Relaxed structures from a DFT study of F on O's site in amorphous In-Ga-Zn oxide (In:Ga:Zn = 4:2:3)

They can include metastable forms and reference structures, such as a clean host or a free molecule. Learned potentials proposed many of the starting structures, and made any amorphous part.

A periodic cell (Ga16In32O96Zn24), relaxed in r2SCAN:
168
Lattice="13.0016 0 0 0 13.0016 0 0 0 13.0016" pbc="T T T"
In 5.17 1.845 0.005
In 7.531 10.745 0.239
O 7.782 8.667 0.297
Zn 9.716 4.202 0.645
O 9.571 6.152 0.648
O 1.467 12.464 0.645
O 12.425 1.675 0.797
O 3.324 2.414 0.832
O 4.452 7.86 0.772
O 5.7 5.098 0.858
O 11.053 11.957 0.932
Ga 2.203 3.853 1.024
Ga 4.188 9.644 1.143
O 2.816 5.538 1.196
O 12.508 7.118 1.388
O 5.645 10.722 1.412
Zn 12.687 12.818 1.364
Zn 1.408 6.871 1.488
Ga 4.431 6.234 1.645
O 10.613 9.416 1.631
O 5.859 1.016 1.767
In 8.862 7.747 1.896
In 7.953 1.005 1.964
O 8.394 3.199 1.958
O 8.116 11.753 2.033
Ga 12.538 2.954 2.069
O 11.055 4.04 2.164
O 2.86 10.176 2.259
Zn 5.044 12.302 2.306
Zn 2.075 11.915 2.41
O 1.152 3.651 2.53
Ga 11.911 8.384 2.529
Zn 9.926 11.117 2.501
In 6.894 4.553 2.615
O 7.438 6.532 2.866
O 3.391 0.142 3.105
Zn 4.507 1.79 3.283
O 0.315 12.321 3.315
O 9.398 0.907 3.444
Zn 10.998 5.623 3.421
O 4.785 5.998 3.409
O 2.103 7.258 3.391
O 10.501 7.472 3.384
O 8.533 9.333 3.405
O 0.07 9.438 3.492
In 9.947 2.889 3.706
O 5.88 3.075 3.672
Zn 2.103 9.12 3.671
O 12.296 2.364 3.873
In 7.132 10.771 3.875
O 5.684 12.249 4.166
O 9.407 4.779 4.331
Ga 12.492 10.956 4.338
O 10.682 11.237 4.312
Zn 0.281 0.838 4.536
In 6.284 7.146 4.484
O 12.531 5.612 4.588
In 0.659 3.927 4.654
O 5.945 9.221 4.654
In 3.115 6.085 4.814
In 9.67 8.668 5.007
O 2.677 3.969 5.084
O 2.855 10.312 5.178
In 3.63 12.514 5.154
O 4.427 1.589 5.345
In 9.881 12.991 5.331
O 6.624 4.939 5.448
Ga 5.885 3.09 5.54
O 8.042 11.841 5.545
O 10.04 2.227 5.761
Ga 8.434 5.265 5.787
O 8.251 7.161 5.783
Zn 6.486 0.02 5.852
O 1.8 0.588 5.871
O 4.665 7.131 5.92
O 11.503 8.417 5.904
O 12.019 0.462 6.062
O 0.062 10.991 6.133
In 12.843 6.893 6.193
In 4.785 9.418 6.344
O 6.957 1.825 6.461
In 3.023 2.538 6.649
O 0.077 3.246 6.64
O 1.809 6.233 6.551
Ga 1.774 10.024 6.67
O 4.933 11.834 6.737
Ga 11.623 2.172 6.78
O 9.363 9.565 6.918
O 4.978 3.629 7.149
Zn 5.352 5.637 7.061
Ga 0.609 12.651 7.07
O 0.733 8.641 7.329
O 8.806 4.431 7.352
O 9.367 0.135 7.473
In 8.73 2.288 7.512
Zn 8.664 11.287 7.479
In 11.74 9.666 7.565
In 7.997 8.119 7.698
O 3.259 9.226 7.75
O 6.229 9.186 7.851
O 1.936 11.463 7.869
O 12.16 5.941 7.961
O 3.727 1.135 8.335
O 6.799 6.381 8.261
In 2.309 7.353 8.298
In 0.48 4.402 8.438
Ga 4.641 12.534 8.421
O 10.698 2.317 8.45
O 2.343 3.447 8.457
O 12.919 0.389 8.578
O 4.093 6.127 8.581
In 5.622 2.353 8.768
O 10.875 11.101 8.876
In 10.835 0.207 9.093
O 6.192 0.326 9.1
In 8.061 5.1 9.249
O 8.083 10.727 9.316
O 7.6 2.976 9.395
O 9.124 7.871 9.438
Ga 2.571 10.387 9.35
In 11.037 6.753 9.544
O 11.883 8.69 9.451
O 4.329 11.133 9.636
Ga 3.383 4.796 9.692
Zn 5.539 6.787 9.723
Zn 2.757 2.017 9.832
O 1.718 5.699 9.764
In 6.155 9.955 9.771
Zn 10.769 3.538 10.078
O 9.858 5.171 10.113
O 2.196 8.64 10.093
O 4.35 3.277 10.227
O 12.651 3.611 10.176
In 9.896 9.724 10.224
Zn 7.569 12.449 10.18
Zn 0.595 12.829 10.295
O 9.111 0.568 10.408
O 1.635 11.321 10.634
O 5.563 8.31 10.913
O 11.819 0.501 11.121
O 1.563 1.381 11.143
O 6.97 5.835 11.087
In 0.166 8.482 11.218
O 4.206 5.756 11.292
O 12.252 6.515 11.283
In 8.271 2.312 11.388
O 6.49 11.287 11.495
Zn 0.915 5.56 11.607
Zn 4.531 11.57 11.691
In 12.803 2.375 11.821
In 3.511 7.862 11.772
O 10.757 8.655 11.9
O 10.108 3.068 12.026
Ga 5.685 4.838 12.018
Zn 7.215 7.483 12.013
O 9.505 10.973 12.048
O 4.177 0.36 12.061
O 6.455 3.126 12.093
In 10.148 0.015 12.306
O 3.497 10.061 12.438
O 1.612 7.349 12.458
Zn 1.645 10.873 12.522
O 12.921 10.035 12.599
O 0.921 3.979 12.703
Zn 2.447 0.878 12.814
O 8.31 0.816 12.935
Zn 11.142 6.887 12.851
Ga 11.091 10.153 12.991

A periodic cell (Ga16In32O96Zn24), relaxed in r2SCAN:
168
Lattice="13.0016 0 0 0 13.0016 0 0 0 13.0016" pbc="T T T"
In 7.423 10.614 0.248
O 7.745 8.586 0.341
O 9.46 6.162 0.513
Zn 9.748 4.179 0.622
O 1.401 12.399 0.648
O 12.338 1.62 0.823
O 3.247 2.474 0.753
O 4.372 7.878 0.833
O 11 11.871 0.929
Ga 2.124 3.873 1.043
O 5.67 5.091 1.04
Zn 1.206 6.722 0.983
Ga 4.099 9.653 1.206
O 2.694 5.588 1.312
O 12.425 7.058 1.389
Zn 12.616 12.762 1.393
O 5.575 10.71 1.474
O 10.53 9.328 1.593
O 5.813 1.111 1.68
Ga 4.371 6.263 1.71
In 7.905 0.983 1.927
O 8.434 3.172 1.905
Ga 12.5 2.941 2.05
In 8.765 7.772 1.982
O 8.062 11.723 1.979
O 11.041 4.074 2.162
Zn 5.042 12.38 2.241
O 2.743 10.089 2.334
Zn 2.05 11.89 2.424
Ga 11.844 8.359 2.524
Zn 9.881 11.087 2.482
O 1.137 3.552 2.567
In 7.033 4.527 2.682
O 7.343 6.548 2.927
O 3.373 0.156 3.062
Zn 4.524 1.814 3.26
O 0.291 12.326 3.319
O 10.446 7.426 3.383
O 0 9.482 3.367
O 9.307 0.889 3.454
Zn 10.936 5.58 3.526
O 4.494 6.302 3.514
O 8.545 9.372 3.455
In 9.943 2.845 3.695
O 5.855 3.141 3.683
Zn 2.023 9.099 3.756
O 12.218 2.346 3.852
In 7.083 10.776 3.852
O 5.688 12.312 4.12
O 9.227 4.726 4.254
Ga 12.458 10.949 4.324
O 10.655 11.256 4.29
Zn 0.239 0.839 4.535
In 0.624 3.902 4.648
In 6.181 7.135 4.554
O 1.693 7.502 4.629
O 5.903 9.224 4.64
O 12.453 5.554 4.673
In 9.682 8.667 5.041
O 2.637 3.997 5.137
In 3.099 6.079 5.129
In 3.617 12.553 5.131
O 2.889 10.433 5.209
O 4.389 1.636 5.323
In 9.847 12.986 5.33
O 6.555 4.974 5.488
O 8.019 11.807 5.547
Ga 5.849 3.095 5.559
Zn 6.496 0.034 5.823
O 10.031 2.241 5.759
Ga 8.38 5.26 5.792
O 8.249 7.153 5.788
O 11.569 8.479 5.833
O 1.773 0.614 5.864
O 11.989 0.459 6.07
In 0.052 7.023 6.067
O 4.683 7.133 6.115
O 0.072 10.998 6.105
In 4.794 9.518 6.341
O 6.993 1.834 6.355
O 0.075 3.228 6.622
In 2.985 2.523 6.679
Ga 1.792 10.041 6.668
O 4.952 11.901 6.73
Ga 11.612 2.182 6.776
O 1.781 5.999 6.943
O 9.387 9.543 6.953
Ga 0.591 12.665 7.064
O 4.995 3.608 7.213
Zn 5.374 5.611 7.209
O 8.796 4.431 7.35
O 0.767 8.672 7.384
O 9.324 0.15 7.463
In 8.693 2.284 7.501
In 11.768 9.674 7.537
Zn 8.621 11.275 7.457
In 7.971 8.114 7.686
O 3.292 9.273 7.745
O 6.285 9.297 7.791
O 12.178 6.039 7.907
O 1.915 11.49 7.871
In 0.616 4.567 8.277
O 6.832 6.394 8.337
O 3.696 1.153 8.367
O 10.685 2.327 8.446
In 2.467 7.372 8.363
Ga 4.639 12.585 8.418
O 2.312 3.402 8.46
O 12.897 0.391 8.582
O 4.191 6.106 8.764
O 10.853 11.119 8.805
In 5.548 2.39 8.889
In 10.804 0.207 9.072
O 6.18 0.378 9.129
In 8.102 5.093 9.276
Ga 2.564 10.443 9.341
O 8.054 10.774 9.311
O 7.586 2.992 9.416
O 9.112 7.856 9.416
In 11.048 6.794 9.469
O 11.826 8.762 9.49
O 4.292 11.214 9.649
In 6.112 10.009 9.737
Zn 2.613 2.041 9.829
O 1.818 5.685 9.915
Zn 5.708 6.817 9.908
Zn 10.85 3.592 9.958
Ga 3.489 4.855 9.956
O 2.221 8.684 10.037
O 9.915 5.205 10.127
In 9.851 9.75 10.128
O 12.74 3.703 10.179
Zn 7.54 12.478 10.214
Zn 0.554 12.815 10.305
O 9.101 0.572 10.406
O 4.247 3.201 10.373
O 1.528 11.256 10.642
O 5.32 8.451 10.759
In 0.302 8.487 11.04
O 11.774 0.473 11.109
O 1.468 1.385 11.19
O 7.224 5.967 11.191
Zn 0.577 5.191 11.32
O 12.27 6.602 11.258
In 8.337 2.341 11.395
O 4.408 5.787 11.445
O 6.463 11.304 11.516
Zn 4.502 11.601 11.732
In 12.655 2.337 11.841
In 3.584 7.957 11.786
O 10.265 8.427 11.898
O 10.221 3.094 11.982
Zn 8.497 7.296 12.025
O 9.501 10.923 11.966
O 4.155 0.398 12.108
O 6.55 3.253 12.143
Ga 5.962 5.052 12.216
In 10.13 12.94 12.306
O 1.672 7.644 12.424
O 12.696 9.928 12.427
O 3.427 10.152 12.515
Zn 1.484 10.797 12.532
Zn 2.398 0.837 12.831
O 0.7 4.007 12.844
Zn 11.176 6.865 12.848
O 8.366 0.861 12.926
In 5.1 2.012 12.899
Ga 10.915 10.002 12.915

A periodic cell (FGa16In32O95Zn24, charge +1), relaxed in r2SCAN:
168
Lattice="13.0016 0 0 0 13.0016 0 0 0 13.0016" pbc="T T T"
In 7.421 10.61 0.241
O 7.75 8.582 0.323
O 9.461 6.163 0.499
Zn 9.728 4.178 0.642
O 1.402 12.412 0.678
O 12.359 1.64 0.837
O 3.274 2.463 0.819
O 4.334 7.882 0.784
O 11.014 11.879 0.924
O 5.67 5.088 0.968
Zn 1.206 6.676 0.992
Ga 2.146 3.867 1.078
Ga 4.08 9.654 1.197
O 12.435 7.087 1.348
O 2.699 5.583 1.408
Zn 12.619 12.777 1.409
O 5.557 10.709 1.453
Ga 4.399 6.267 1.637
O 10.539 9.342 1.595
O 5.82 1.095 1.702
In 7.912 0.971 1.934
O 8.416 3.171 1.929
In 8.782 7.771 1.962
O 8.06 11.713 1.981
Ga 12.496 2.94 2.084
O 11.036 4.068 2.177
Zn 5.033 12.369 2.249
O 2.728 10.043 2.347
Zn 2.04 11.847 2.44
Ga 11.85 8.36 2.508
Zn 9.888 11.101 2.472
O 1.139 3.548 2.591
In 6.984 4.527 2.65
O 7.385 6.526 2.908
O 3.356 0.131 3.066
Zn 4.481 1.816 3.232
O 0.279 12.287 3.337
O 4.606 6.308 3.431
O 10.463 7.436 3.384
O 8.514 9.348 3.444
O 0.01 9.433 3.414
O 9.328 0.873 3.451
Zn 10.923 5.583 3.534
In 9.926 2.841 3.709
O 5.787 3.17 3.662
Zn 2.018 9.073 3.798
In 7.082 10.783 3.847
O 12.225 2.334 3.879
O 5.681 12.311 4.124
O 9.264 4.727 4.281
Ga 12.449 10.914 4.346
O 10.641 11.207 4.301
Zn 0.242 0.811 4.536
In 6.249 7.171 4.529
O 5.894 9.238 4.631
In 0.617 3.878 4.667
O 12.462 5.542 4.67
O 1.714 7.439 4.668
In 3.198 6.058 4.949
In 9.678 8.705 5.026
In 3.61 12.552 5.132
O 2.619 4.056 5.19
O 2.872 10.402 5.226
O 4.36 1.651 5.309
In 9.845 12.969 5.333
Ga 5.836 3.099 5.537
O 6.558 4.975 5.467
O 8.012 11.809 5.545
Zn 6.489 0.038 5.818
O 10.038 2.22 5.766
Ga 8.379 5.266 5.786
O 8.248 7.167 5.779
O 11.552 8.491 5.848
O 1.766 0.595 5.875
In 0.006 7.03 6.014
O 4.674 7.126 6.041
O 11.984 0.423 6.064
O 0.056 10.947 6.139
In 4.78 9.506 6.334
O 6.978 1.843 6.351
O 0.082 3.201 6.65
In 2.996 2.527 6.697
Ga 1.795 10.008 6.698
O 4.936 11.907 6.726
Ga 11.614 2.142 6.79
F 1.836 5.954 6.945
O 9.391 9.566 6.953
Ga 0.576 12.648 7.072
O 4.984 3.618 7.195
Zn 5.375 5.627 7.16
O 8.789 4.437 7.342
O 0.829 8.546 7.346
O 9.322 0.146 7.468
In 8.697 2.29 7.494
In 11.725 9.692 7.54
Zn 8.583 11.284 7.459
In 7.968 8.123 7.68
O 3.303 9.282 7.778
O 6.286 9.309 7.772
O 12.263 6.031 7.855
O 1.865 11.46 7.892
O 6.807 6.4 8.32
O 3.691 1.161 8.362
In 0.513 4.452 8.378
In 2.439 7.433 8.433
Ga 4.648 12.596 8.414
O 10.688 2.334 8.457
O 2.323 3.448 8.482
O 12.885 0.431 8.567
O 4.133 6.139 8.671
In 5.582 2.395 8.859
O 10.872 11.125 8.854
In 10.791 0.213 9.087
O 6.191 0.38 9.114
In 8.091 5.103 9.26
O 8.044 10.764 9.313
O 7.601 2.993 9.405
In 11.06 6.776 9.402
O 9.126 7.849 9.391
O 11.839 8.742 9.447
Ga 2.548 10.508 9.386
In 6.093 10.007 9.725
O 4.292 11.237 9.651
Ga 3.45 4.834 9.819
O 1.776 5.724 9.797
Zn 2.674 2.037 9.858
Zn 5.664 6.809 9.872
Zn 10.816 3.564 10.024
O 9.921 5.208 10.07
O 2.161 8.769 10.085
In 9.84 9.743 10.135
O 12.715 3.747 10.24
Zn 7.532 12.467 10.223
O 4.276 3.229 10.316
Zn 0.547 12.902 10.302
O 9.092 0.566 10.414
O 5.258 8.447 10.71
O 1.578 11.397 10.676
O 11.776 0.534 11.118
In 0.252 8.456 11.056
O 1.492 1.444 11.213
O 7.215 5.959 11.159
O 12.224 6.581 11.215
O 4.388 5.777 11.348
In 8.319 2.331 11.393
Zn 0.684 5.322 11.377
O 6.446 11.292 11.513
Zn 4.482 11.594 11.739
In 3.545 7.949 11.765
In 12.691 2.387 11.878
O 10.281 8.446 11.891
O 10.188 3.11 11.992
Zn 8.482 7.279 12.017
O 9.505 10.936 11.971
O 4.151 0.398 12.117
O 6.528 3.229 12.116
Ga 5.928 5.023 12.135
O 1.642 7.342 12.277
In 10.137 12.955 12.306
O 12.722 9.908 12.441
O 3.382 10.132 12.511
Zn 1.464 10.847 12.522
O 0.763 4.057 12.845
Zn 11.165 6.851 12.818
Zn 2.402 0.841 12.852
O 8.366 0.86 12.934
In 5.115 1.988 12.93
Ga 10.921 10.011 12.913

A periodic cell (FGa16In32O95Zn24, charge +1), relaxed in HSE06:
168
Lattice="13.0016 0 0 0 13.0016 0 0 0 13.0016" pbc="T T T"
In 5.12 1.97 0.001
In 7.38 10.592 0.277
O 7.757 8.588 0.363
O 9.47 6.184 0.52
Zn 9.694 4.189 0.648
O 1.4 12.422 0.667
O 12.367 1.662 0.805
O 3.268 2.474 0.808
O 4.317 7.892 0.794
O 11.008 11.901 0.903
O 5.683 5.108 0.988
Zn 1.222 6.704 0.959
Ga 2.139 3.874 1.071
Ga 4.05 9.659 1.201
O 12.453 7.119 1.338
O 2.697 5.586 1.4
O 5.521 10.716 1.42
Zn 12.614 12.796 1.392
Ga 4.39 6.275 1.636
O 10.543 9.36 1.585
O 5.844 1.094 1.753
In 7.93 0.966 1.927
O 8.383 3.189 1.959
In 8.777 7.766 1.989
O 8.044 11.695 1.99
Ga 12.482 2.944 2.068
O 11.02 4.061 2.169
O 2.705 10.05 2.344
Zn 5.062 12.355 2.287
Zn 2.037 11.869 2.433
Ga 11.848 8.378 2.497
Zn 9.896 11.119 2.453
O 1.115 3.567 2.568
In 6.947 4.527 2.672
O 7.402 6.507 2.947
O 3.374 0.109 3.092
Zn 4.479 1.8 3.276
O 0.274 12.298 3.325
O 9.327 0.89 3.433
O 4.604 6.318 3.427
O 10.471 7.442 3.37
O 12.99 9.436 3.44
Zn 10.947 5.588 3.533
O 8.527 9.332 3.474
In 9.918 2.849 3.701
O 5.742 3.195 3.686
Zn 2.004 9.087 3.809
O 12.222 2.34 3.858
In 7.121 10.766 3.911
O 5.684 12.253 4.152
O 9.335 4.726 4.326
Ga 12.442 10.937 4.34
O 10.648 11.26 4.278
Zn 0.229 0.816 4.533
In 6.246 7.148 4.548
In 0.598 3.889 4.648
O 12.508 5.584 4.637
O 1.741 7.448 4.687
O 5.93 9.215 4.684
In 3.198 6.046 4.935
In 9.681 8.646 5.038
In 3.609 12.527 5.15
O 2.596 4.054 5.161
O 2.876 10.406 5.235
O 4.366 1.615 5.323
In 9.841 12.984 5.319
O 6.59 4.963 5.456
Ga 5.849 3.117 5.551
O 8.025 11.837 5.552
O 10 2.197 5.749
Zn 6.478 0.038 5.826
Ga 8.399 5.251 5.794
O 8.26 7.145 5.802
O 1.759 0.575 5.868
O 11.537 8.455 5.887
In 0.029 7.036 6.015
O 4.677 7.079 6.039
O 11.976 0.435 6.056
O 0.044 10.945 6.136
O 6.965 1.847 6.365
In 4.795 9.502 6.355
O 12.979 3.256 6.597
In 2.997 2.508 6.652
Ga 1.8 10.007 6.699
O 4.938 11.892 6.744
Ga 11.572 2.147 6.771
O 9.365 9.556 6.917
F 1.875 5.963 6.951
Ga 0.566 12.641 7.059
O 4.974 3.631 7.182
Zn 5.373 5.631 7.197
O 8.77 4.402 7.344
O 0.838 8.549 7.342
O 9.328 0.156 7.465
In 8.684 2.274 7.497
In 11.728 9.687 7.535
Zn 8.637 11.284 7.469
In 7.971 8.123 7.679
O 3.306 9.274 7.764
O 6.264 9.253 7.81
O 12.308 6.049 7.868
O 1.859 11.451 7.889
O 3.73 1.161 8.349
O 6.835 6.387 8.341
O 2.196 3.318 8.361
In 0.494 4.426 8.352
In 2.449 7.43 8.425
Ga 4.668 12.597 8.426
O 10.672 2.327 8.452
O 12.858 0.383 8.559
O 4.159 6.19 8.73
In 5.559 2.4 8.842
O 10.824 11.118 8.806
In 10.782 0.214 9.078
O 6.192 0.394 9.134
In 8.107 5.079 9.257
O 9.167 7.873 9.347
O 8.029 10.751 9.307
O 7.569 2.994 9.413
In 11.082 6.797 9.387
O 11.857 8.762 9.446
Ga 2.549 10.508 9.38
In 6.093 10.007 9.732
O 4.295 11.233 9.655
Zn 2.644 2.068 9.789
O 1.801 5.667 9.785
Ga 3.508 4.928 9.933
Zn 5.723 6.838 9.9
O 9.944 5.226 10.004
Zn 10.794 3.554 10.052
O 2.172 8.762 10.062
In 9.842 9.745 10.122
O 4.233 3.27 10.246
O 12.699 3.731 10.234
Zn 7.538 12.453 10.218
Zn 0.537 12.884 10.289
O 9.088 0.568 10.415
O 5.285 8.461 10.745
O 1.554 11.367 10.664
In 0.27 8.466 11.041
O 11.768 0.557 11.11
O 1.518 1.415 11.179
O 7.233 5.945 11.176
O 12.235 6.606 11.204
Zn 0.651 5.301 11.333
In 8.273 2.313 11.39
O 4.419 5.797 11.412
O 6.465 11.27 11.526
In 3.559 7.989 11.77
Zn 4.507 11.586 11.754
In 12.755 2.368 11.853
O 10.261 8.444 11.882
O 9.553 10.941 11.927
O 10.083 3.154 11.971
O 6.482 3.207 12.125
Zn 8.491 7.28 12.056
O 4.192 0.378 12.185
Ga 5.958 5.02 12.166
O 1.667 7.372 12.253
In 10.135 12.955 12.285
O 12.717 9.89 12.433
O 3.372 10.132 12.508
Zn 1.451 10.852 12.519
Zn 2.421 0.837 12.829
O 0.79 4.045 12.807
Zn 11.174 6.88 12.82
O 8.375 0.859 12.938
Ga 10.918 10.009 12.896

A periodic cell (Ga16In32O96Zn24), relaxed in HSE06:
168
Lattice="13.0016 0 0 0 13.0016 0 0 0 13.0016" pbc="T T T"
In 7.384 10.595 0.283
O 7.753 8.591 0.378
O 9.466 6.183 0.532
Zn 9.712 4.191 0.63
O 1.401 12.413 0.638
O 12.345 1.646 0.788
O 3.255 2.481 0.757
O 4.34 7.886 0.843
O 10.999 11.894 0.904
Ga 2.125 3.875 1.045
Zn 1.219 6.736 0.962
O 5.676 5.113 1.055
Ga 4.065 9.659 1.205
O 2.688 5.586 1.341
O 12.442 7.098 1.372
O 5.535 10.717 1.431
Zn 12.613 12.787 1.376
O 10.534 9.352 1.584
O 5.845 1.103 1.738
Ga 4.361 6.272 1.715
In 7.93 0.976 1.923
O 8.4 3.191 1.941
Ga 12.483 2.945 2.035
In 8.762 7.767 2.006
O 8.047 11.703 1.99
O 11.028 4.071 2.152
O 2.717 10.098 2.328
Zn 5.075 12.361 2.284
Zn 2.047 11.913 2.416
O 1.119 3.549 2.549
Ga 11.841 8.381 2.51
Zn 9.892 11.108 2.46
In 6.987 4.526 2.696
O 7.365 6.525 2.965
O 3.393 0.132 3.087
Zn 4.513 1.802 3.294
O 0.286 12.34 3.304
O 9.312 0.906 3.439
O 10.456 7.437 3.368
O 12.982 9.485 3.395
Zn 10.961 5.589 3.528
O 4.503 6.312 3.515
O 8.555 9.351 3.486
In 9.937 2.856 3.692
O 5.802 3.169 3.703
O 12.208 2.354 3.832
Zn 2.01 9.12 3.769
In 7.129 10.761 3.926
O 5.695 12.252 4.152
O 9.31 4.729 4.305
Ga 12.451 10.974 4.317
O 10.661 11.31 4.266
Zn 0.224 0.847 4.529
In 0.607 3.915 4.626
O 12.515 5.608 4.624
In 6.185 7.117 4.572
O 1.728 7.523 4.658
O 5.939 9.204 4.695
O 2.613 4.001 5.118
In 3.1 6.072 5.122
In 9.686 8.612 5.054
In 3.621 12.529 5.147
O 2.893 10.44 5.217
In 9.847 0.004 5.32
O 4.395 1.601 5.335
O 6.59 4.96 5.477
Ga 5.858 3.114 5.571
O 8.036 11.841 5.556
O 9.996 2.218 5.747
Zn 6.486 0.035 5.837
Ga 8.403 5.246 5.803
O 8.262 7.13 5.812
O 1.769 0.599 5.852
O 11.553 8.449 5.874
O 11.985 0.477 6.063
In 0.076 7.033 6.065
O 4.69 7.093 6.113
O 0.065 11.002 6.097
O 6.973 1.841 6.38
In 4.807 9.51 6.365
In 2.983 2.498 6.628
O 12.97 3.299 6.566
Ga 1.797 10.045 6.668
O 4.956 11.883 6.748
Ga 11.574 2.193 6.765
O 1.801 6.009 6.946
O 9.347 9.533 6.915
Ga 0.583 12.662 7.049
O 4.979 3.623 7.197
Zn 5.374 5.616 7.243
O 8.78 4.399 7.356
O 0.768 8.685 7.375
O 9.332 0.161 7.463
In 8.685 2.27 7.506
In 11.782 9.669 7.537
Zn 8.678 11.275 7.471
In 7.97 8.114 7.686
O 3.29 9.266 7.731
O 6.259 9.239 7.834
O 12.213 6.062 7.912
O 1.91 11.485 7.869
In 0.608 4.559 8.243
O 2.165 3.258 8.334
O 3.735 1.149 8.353
O 10.671 2.323 8.445
O 6.856 6.379 8.357
In 2.478 7.372 8.354
Ga 4.659 12.582 8.431
O 12.87 0.346 8.57
O 4.211 6.156 8.811
O 10.809 11.11 8.755
In 5.534 2.391 8.861
In 10.797 0.208 9.065
O 6.183 0.386 9.148
In 8.113 5.068 9.274
Ga 2.561 10.442 9.336
O 8.039 10.759 9.307
O 7.558 2.991 9.425
In 11.062 6.81 9.449
O 9.145 7.877 9.377
O 11.836 8.78 9.492
In 6.111 10.007 9.748
O 4.294 11.207 9.653
Zn 2.603 2.062 9.771
O 1.831 5.627 9.878
Zn 5.757 6.84 9.929
Zn 10.829 3.58 9.998
Ga 3.534 4.932 10.035
O 2.222 8.679 10.018
O 9.928 5.226 10.071
In 9.853 9.749 10.115
O 12.722 3.693 10.188
Zn 7.546 12.462 10.21
O 4.212 3.243 10.284
Zn 0.549 12.808 10.288
O 9.097 0.573 10.409
O 1.509 11.239 10.629
O 5.335 8.46 10.79
In 0.311 8.485 11.027
O 11.77 0.501 11.099
O 1.502 1.361 11.16
O 7.232 5.95 11.207
O 12.27 6.616 11.24
Zn 0.568 5.196 11.289
In 8.291 2.323 11.393
O 4.423 5.801 11.5
O 6.479 11.279 11.53
Zn 4.521 11.588 11.747
In 12.729 2.327 11.818
In 3.592 7.985 11.789
O 10.25 8.428 11.891
O 9.553 10.931 11.92
O 10.115 3.138 11.965
Zn 8.501 7.29 12.063
O 4.199 0.378 12.174
O 6.503 3.229 12.154
Ga 5.975 5.043 12.238
In 10.132 12.944 12.282
O 1.687 7.587 12.365
O 12.703 9.897 12.43
O 3.407 10.143 12.508
Zn 1.468 10.812 12.524
Zn 2.423 0.837 12.812
O 0.744 4.003 12.81
Zn 11.183 6.889 12.843
O 8.376 0.858 12.931
Ga 10.916 10 12.897
In 5.116 1.982 12.982
